Relaxed structures from a DFT study of SiH3SiH adsorbed on Si-terminated NbSi2(10-12)

They can include metastable forms and reference structures, such as a clean host or a free molecule. Learned potentials proposed many of the starting structures, and made any amorphous part.

A slab (H4Nb27Si62), relaxed in rev-vdW-DF2 with the first 45 atoms held:
93
Lattice="14.3393 0 0 -4.658 10.7008 0 0 0 25" pbc="T T F"
Si 10.837 1.617 6
Si 6.56 2.243 6.037
Si -0.275 5.184 6
Si 9.787 5.81 6.037
Si 2.952 8.751 6
Si -1.325 9.377 6.037
Si 13.782 0.504 6.487
Si 2.67 4.071 6.487
Si 5.897 7.638 6.487
Nb 8.364 0.541 6.881
Si 4.105 1.081 6.863
Nb 11.592 4.108 6.881
Si 7.332 4.648 6.863
Nb 0.479 7.674 6.881
Si 10.559 8.215 6.863
Nb 0.284 2.986 7.313
Nb 3.511 6.553 7.313
Nb 6.738 10.12 7.313
Nb 1.702 0.082 7.744
Nb 4.929 3.648 7.744
Nb 8.156 7.215 7.744
Si 9.119 3.031 7.763
Si -1.993 6.598 7.763
Si 1.234 10.165 7.763
Si 12.238 1.901 8.138
Si 1.126 5.468 8.138
Si 4.353 9.035 8.138
Si 6.803 2.023 8.588
Si 2.526 2.649 8.626
Si 10.03 5.59 8.588
Si 5.753 6.216 8.626
Si -1.082 9.157 8.588
Si 8.981 9.783 8.626
Si 9.748 0.911 9.076
Si -1.364 4.478 9.076
Si 1.863 8.045 9.076
Nb 4.331 0.947 9.47
Si 0.071 1.487 9.451
Nb 7.558 4.514 9.47
Si 3.298 5.054 9.451
Nb 10.785 8.081 9.47
Si 6.525 8.621 9.451
Nb 10.589 3.393 9.901
Nb -0.523 6.96 9.901
Nb 2.704 10.526 9.901
Nb 12.009 0.491 10.3
Si 5.062 3.417 10.311
Nb 0.89 4.061 10.312
Si 8.334 7.009 10.335
Nb 4.123 7.631 10.304
Si -2.797 10.558 10.326
Si 8.226 2.287 10.7
Si 11.44 5.873 10.744
Si 0.334 9.442 10.703
Si 12.844 3.053 11.149
Si 5.939 5.982 11.228
Si 1.729 6.636 11.167
Si 9.162 9.538 11.246
Si 4.942 10.195 11.166
Si 2.723 2.43 11.264
Si 5.708 1.321 11.702
Si 8.912 4.878 11.707
Si -2.162 8.445 11.706
Nb 0.303 1.377 12.047
Nb 3.53 4.949 12.038
Nb 6.741 8.54 12.026
Si 10.491 1.864 12.191
Si -0.63 5.45 12.195
Si 2.567 9.022 12.21
Nb 3.372 0.203 12.415
Nb 6.58 3.756 12.408
Nb 9.829 7.309 12.52
Nb 7.968 0.867 12.846
Si 12.249 0.218 12.939
Si 1.161 3.811 12.949
Nb 11.198 4.477 12.946
Si 4.374 7.363 12.938
Nb 0.099 8.03 12.854
Si 4.209 2.636 13.221
Si 7.331 6.37 13.229
Si -3.673 9.802 13.154
Si 12.843 2.598 13.541
Si 8.861 3.218 13.604
Si 1.717 6.19 13.567
Si -2.07 6.865 13.607
Si 4.91 9.732 13.577
Si 1.048 10.444 13.616
H 9.654 7.396 14.413
Si 9.569 5.683 14.669
Si 7.301 4.677 14.779
H 11.081 4.86 14.791
H 9.743 5.972 16.134
H 6.867 4.636 16.208

A slab (H4Nb27Si62), relaxed in rev-vdW-DF2 with the first 45 atoms held:
93
Lattice="14.3393 0 0 -4.658 10.7008 0 0 0 25" pbc="T T F"
Si 10.837 1.617 6
Si 6.56 2.243 6.037
Si -0.275 5.184 6
Si 9.787 5.81 6.037
Si 2.952 8.751 6
Si -1.325 9.377 6.037
Si 13.782 0.504 6.487
Si 2.67 4.071 6.487
Si 5.897 7.638 6.487
Nb 8.364 0.541 6.881
Si 4.105 1.081 6.863
Nb 11.592 4.108 6.881
Si 7.332 4.648 6.863
Nb 0.479 7.674 6.881
Si 10.559 8.215 6.863
Nb 0.284 2.986 7.313
Nb 3.511 6.553 7.313
Nb 6.738 10.12 7.313
Nb 1.702 0.082 7.744
Nb 4.929 3.648 7.744
Nb 8.156 7.215 7.744
Si 9.119 3.031 7.763
Si -1.993 6.598 7.763
Si 1.234 10.165 7.763
Si 12.238 1.901 8.138
Si 1.126 5.468 8.138
Si 4.353 9.035 8.138
Si 6.803 2.023 8.588
Si 2.526 2.649 8.626
Si 10.03 5.59 8.588
Si 5.753 6.216 8.626
Si -1.082 9.157 8.588
Si 8.981 9.783 8.626
Si 9.748 0.911 9.076
Si -1.364 4.478 9.076
Si 1.863 8.045 9.076
Nb 4.331 0.947 9.47
Si 0.071 1.487 9.451
Nb 7.558 4.514 9.47
Si 3.298 5.054 9.451
Nb 10.785 8.081 9.47
Si 6.525 8.621 9.451
Nb 10.589 3.393 9.901
Nb -0.523 6.96 9.901
Nb 2.704 10.526 9.901
Nb 12.014 0.488 10.332
Si 5.081 3.422 10.323
Nb 0.894 4.055 10.308
Si 8.309 6.997 10.332
Nb 4.108 7.624 10.299
Si -2.786 10.568 10.32
Si 8.224 2.304 10.714
Si 11.453 5.867 10.712
Si 0.331 9.439 10.713
Si 12.823 3.069 11.188
Si 5.941 5.985 11.21
Si 1.718 6.626 11.175
Si 9.246 9.57 11.171
Si 4.954 10.201 11.188
Si 2.733 2.43 11.26
Si 5.707 1.327 11.709
Si 8.926 4.894 11.726
Si -2.198 8.446 11.748
Nb 0.309 1.407 12.026
Nb 3.532 4.948 12.036
Nb 6.787 8.514 12.089
Si 10.453 1.892 12.22
Si -0.645 5.464 12.204
Si 2.577 9.031 12.199
Nb 3.357 0.198 12.421
Nb 6.572 3.764 12.414
Nb 9.791 7.338 12.443
Nb 7.966 0.874 12.866
Si 1.148 3.807 12.945
Nb 11.193 4.445 12.864
Si 4.387 7.346 12.93
Nb 0.074 8.017 12.865
Si 12.314 0.309 12.955
Si 4.197 2.627 13.223
Si 7.305 6.176 13.222
Si -3.751 9.862 13.234
Si 12.828 2.634 13.607
Si 8.925 3.27 13.603
Si 1.696 6.17 13.571
Si -2.169 6.82 13.609
Si 4.889 9.699 13.595
Si 1.035 10.417 13.592
Si 8.504 8.816 14.132
H 9.292 7.3 14.32
Si 8.012 9.031 16.409
H 7.239 10.296 16.593
H 7.189 7.87 16.862
H 9.277 9.088 17.198
